Relaxed surfaces of CsLa5Ni12Ge12 (P2/c)

Miller indices refer to the conventional cell with roughly a = 31.7 Å, b = 4.2 Å, c = 8.3 Å, beta = 91.5°. A slab's termination, or an adsorbate's site, needn't be the most stable one. Unless it was free, the lattice is the bulk crystal's, which may come from another functional.

A (101) slab (4 Cs, 48 Ge, 20 La and 48 Ni atoms), relaxed in r2SCAN with the first 55 atoms held:
120
Lattice="4.2061 0 0 0 32.9792 0 0 0 32.158" pbc="T T F"
Ge 4.129 21.333 12.395
Ge 2.193 13.404 12.564
Ni 0.12 12.272 12.705
Cs 0 3.547 12.816
Ni 4.086 27.801 12.926
Ge 2.014 26.669 13.067
Ge 0.078 18.74 13.236
La 2.124 9.973 13.435
Ni 2.214 17.636 13.394
Ge 3.902 32.167 13.682
Ni 1.738 0.222 13.78
Ge 2.012 24.102 13.906
Ge 1.712 6.582 14.048
La 4.2 15.27 14.148
Ni 4.081 22.994 14.066
Ni 3.798 7.559 14.198
Ge 4.099 29.446 14.599
Ni 1.966 28.348 14.725
La 2.097 20.627 14.819
Ni 1.966 12.907 14.912
Ge 4.099 11.809 15.038
Ni 3.798 0.717 15.439
La 4.2 25.985 15.489
Ge 1.712 1.694 15.589
Ni 4.081 18.261 15.571
Ge 2.012 17.153 15.732
Ni 1.738 8.054 15.857
Ge 3.902 9.088 15.956
Ni 2.214 23.619 16.243
La 2.124 31.282 16.202
Ge 0.078 22.515 16.402
Ge 2.014 14.586 16.57
Ni 4.086 13.454 16.711
Cs 0 4.729 16.822
Ni 0.12 28.983 16.933
Ge 2.193 27.851 17.073
Ge 4.129 19.922 17.242
La 2.082 11.155 17.441
Ni 1.992 18.818 17.4
Ge 0.304 0.37 17.688
Ni 2.468 1.404 17.786
Ge 2.194 25.284 17.912
Ge 2.494 7.764 18.055
Ni 0.125 24.176 18.072
Ni 0.408 8.741 18.204
La 0.006 16.452 18.155
Ge 0.107 30.628 18.606
Ni 2.24 29.53 18.732
La 2.11 21.81 18.825
Ni 2.24 14.089 18.918
Ge 0.107 12.991 19.044
Ni 0.408 1.899 19.445
La 0.006 27.167 19.495
Ge 2.494 2.876 19.595
Ni 0.125 19.443 19.578
Ge 0.076 20.156 8.41
La 2.286 28.765 8.362
Ge 2.142 12.048 8.479
Ni 2.188 21.095 8.599
Cs 0.388 2.349 8.922
Ni 0.042 11.273 9.048
Ge 2.213 25.593 8.968
Ge 0.043 17.478 9.134
Ni 0.123 26.627 9.121
La 2.146 8.806 9.447
Ge 0.274 30.925 9.443
Ni 2.145 16.686 9.722
Ge 2.436 5.582 9.847
Ge 2.186 22.984 9.884
La 0.044 14.103 9.984
Ni 2.397 31.774 9.962
Ni 0.102 21.862 10.065
Ni 0.323 6.436 10.221
La 2.137 19.394 10.731
Ni 2.292 27.209 10.728
Ge 0.163 28.354 10.651
Ni 2.135 11.702 10.831
Ge 0.035 10.537 11.178
La 0.022 24.823 11.425
Ni 0.34 32.442 11.353
Ni 0.021 17.013 11.493
Ge 2.444 0.457 11.563
Ni 2.425 6.907 11.798
Ge 2.122 15.892 11.847
Ge 0.272 7.916 11.96
Ni 2.002 22.45 12.209
La 2.094 30.133 12.21
Ni 2.494 9.268 19.826
Ge 2.194 18.379 19.806
Ge 0.334 10.287 19.959
La 2.035 32.467 20.272
Ge 4.139 23.694 20.376
Ni 2.016 24.835 20.354
Ge 2.086 15.855 20.458
Ni 4.176 14.732 20.818
Ni 4.063 30.103 20.947
Ge 1.991 28.964 21.027
Ge 4.199 21.185 21.116
Cs 4.153 6.004 21.183
La 2.062 12.454 21.526
Ni 2.093 20.074 21.504
Ge 3.91 1.446 21.717
Ni 1.763 2.439 21.752
Ni 4.12 25.426 21.907
Ge 1.78 9.107 22.062
Ni 3.878 10.066 22.223
Ge 2.02 26.424 22.23
La 4.201 17.639 22.356
Ni 1.966 30.719 22.531
Ni 1.985 15.104 22.602
Ge 4.071 31.731 22.679
La 2.086 23.049 22.758
Ni 3.853 3.195 23.134
Ge 4.089 14.308 23.207
Ni 4.184 20.464 23.253
La 4.129 28.509 23.322
Ni 1.854 10.769 23.637
Ge 1.753 3.648 23.706
Ge 2.083 19.749 23.845
Ge 3.981 11.667 23.959

A (302) slab (6 Cs, 72 Ge, 30 La and 72 Ni atoms), relaxed in r2SCAN with the first 60 atoms held:
180
Lattice="4.2061 0 0 0 68.7911 0 0 0 29.0547" pbc="T T F"
Ge 2.014 13.042 13.129
Ge 2.193 47.438 13.129
Ni 1.738 6.471 13.182
Ge 3.902 7.51 13.159
Ge 4.129 18.42 13.175
Ge 2.194 23.824 13.216
Ni 2.468 40.867 13.182
Ge 0.304 41.906 13.159
Ge 0.078 52.816 13.175
Ge 2.012 58.219 13.216
Ge 0.107 29.212 13.283
Ge 4.099 63.608 13.283
Ni 4.086 11.934 13.401
Ni 0.12 46.33 13.401
Ni 1.992 17.342 13.461
Ni 0.125 22.742 13.504
Ni 2.24 28.136 13.535
Ni 2.214 51.738 13.461
Ni 4.081 57.138 13.504
Ni 1.966 62.532 13.535
Ni 0.408 33.531 13.621
Ni 3.798 67.927 13.621
Ge 1.712 0.123 13.657
Ge 2.494 34.519 13.657
La 2.082 9.736 14.394
La 2.124 44.132 14.394
Cs 0 3.282 14.527
La 0.006 15.08 14.486
La 2.11 20.479 14.527
Cs 0 37.677 14.527
La 4.2 49.476 14.486
La 2.097 54.875 14.527
La 0.006 25.879 14.569
La 4.2 60.274 14.569
La 2.082 31.222 14.661
La 2.124 65.618 14.661
Ge 2.494 6.44 15.398
Ni 0.408 7.428 15.433
Ge 1.712 40.836 15.398
Ni 3.798 41.823 15.433
Ni 2.24 12.822 15.519
Ni 1.966 47.218 15.519
Ni 0.125 18.217 15.551
Ni 1.992 23.617 15.594
Ni 4.081 52.612 15.551
Ni 2.214 58.012 15.594
Ni 4.086 29.025 15.654
Ni 0.12 63.42 15.654
Ge 0.107 11.747 15.772
Ge 2.194 17.135 15.839
Ge 4.099 46.142 15.772
Ge 2.012 51.53 15.839
Ni 2.468 0.092 15.872
Ge 4.129 22.539 15.88
Ge 2.014 27.917 15.925
Ge 3.902 33.449 15.895
Ni 1.738 34.488 15.872
Ge 0.078 56.934 15.88
Ge 2.193 62.312 15.925
Ge 0.304 67.844 15.895
Ge 3.991 30.042 8.241
Ge 0.215 64.438 8.241
Ni 1.864 30.967 8.46
Ni 2.342 65.363 8.46
Ge 2.053 11.222 9.231
Ge 2.153 45.618 9.231
Ge 4.186 16.732 9.3
Ge 2.098 22.161 9.345
Ge 4.109 27.507 9.304
Ge 0.02 51.127 9.3
Ge 2.108 56.556 9.345
Ge 0.097 61.903 9.304
Ni 3.894 31.837 9.771
Ge 1.797 32.811 9.814
Ni 0.312 66.232 9.771
Ge 2.409 67.207 9.814
Ni 4.152 10.516 9.883
Ni 0.055 44.912 9.883
Ni 2.082 16.04 9.95
Ni 4.2 21.459 10.001
Ni 2.005 26.777 9.998
Ni 2.124 50.435 9.95
Ni 0.007 55.855 10.001
Ni 2.201 61.173 9.998
Cs 4.104 1.628 10.532
La 4.158 13.438 10.51
La 2.092 18.864 10.529
La 4.202 24.283 10.54
Cs 0.102 36.023 10.532
La 0.048 47.834 10.51
La 2.114 53.26 10.529
La 0.004 58.678 10.54
La 2.053 8.124 10.558
La 2.153 42.519 10.558
La 2.079 29.521 10.758
La 2.127 63.917 10.758
Ge 1.758 4.988 11.35
Ge 2.448 39.384 11.35
Ni 3.866 5.845 11.618
Ni 2.063 11.151 11.608
Ni 0.34 40.241 11.618
Ni 2.143 45.546 11.608
Ni 4.189 16.547 11.659
Ni 2.105 21.952 11.702
Ni 4.179 27.311 11.717
Ni 0.017 50.943 11.659
Ni 2.101 56.347 11.702
Ni 0.027 61.706 11.717
Ge 0.335 31.823 12.045
Ge 3.871 66.219 12.045
Ge 4.165 10.035 12.083
Ge 2.087 15.447 12.128
Ni 2.497 32.851 12.054
Ge 0.041 44.431 12.083
Ge 2.119 49.843 12.128
Ni 1.709 67.247 12.054
Ge 0 20.853 12.178
Ge 2.087 26.236 12.208
Ge 0 55.249 12.178
Ge 2.119 60.631 12.208
Ge 2.087 14.723 16.847
Ge 2.119 49.119 16.847
Ge 0 20.105 16.877
Ge 2.087 25.512 16.926
Ge 0 54.501 16.877
Ge 2.119 59.907 16.926
Ni 2.497 8.108 17.001
Ge 0.335 9.135 17.01
Ge 4.165 30.924 16.972
Ni 1.709 42.503 17.001
Ge 3.871 43.531 17.01
Ge 0.041 65.319 16.972
Ni 4.179 13.648 17.338
Ni 0.027 48.044 17.338
Ni 0.34 0.718 17.437
Ni 2.105 19.007 17.353
Ni 4.189 24.412 17.396
Ni 2.063 29.808 17.446
Ni 3.866 35.114 17.437
Ni 2.101 53.403 17.353
Ni 0.017 58.807 17.396
Ni 2.143 64.204 17.446
Ge 2.448 1.575 17.705
Ge 1.758 35.971 17.705
La 2.079 11.437 18.297
La 2.127 45.833 18.297
Cs 0.102 4.936 18.523
La 4.202 16.676 18.515
La 2.092 22.094 18.526
La 4.158 27.521 18.545
La 2.053 32.835 18.497
Cs 4.104 39.331 18.523
La 0.004 51.072 18.515
La 2.114 56.49 18.526
La 0.048 61.916 18.545
La 2.153 67.231 18.497
Ni 2.005 14.182 19.057
Ni 4.2 19.499 19.054
Ni 2.082 24.919 19.105
Ni 2.201 48.577 19.057
Ni 0.007 53.895 19.054
Ni 2.124 59.314 19.105
Ge 1.797 8.148 19.24
Ni 4.152 30.443 19.172
Ge 2.409 42.543 19.24
Ni 0.055 64.838 19.172
Ni 3.894 9.122 19.284
Ni 0.312 43.518 19.284
Ge 2.098 18.798 19.71
Ge 2.108 53.194 19.71
Ge 4.109 13.452 19.751
Ge 4.186 24.227 19.755
Ge 2.053 29.737 19.823
Ge 0.097 47.847 19.751
Ge 0.02 58.623 19.755
Ge 2.153 64.132 19.823
Ni 1.864 9.991 20.595
Ni 2.342 44.387 20.595
Ge 3.991 10.916 20.814
Ge 0.215 45.312 20.814
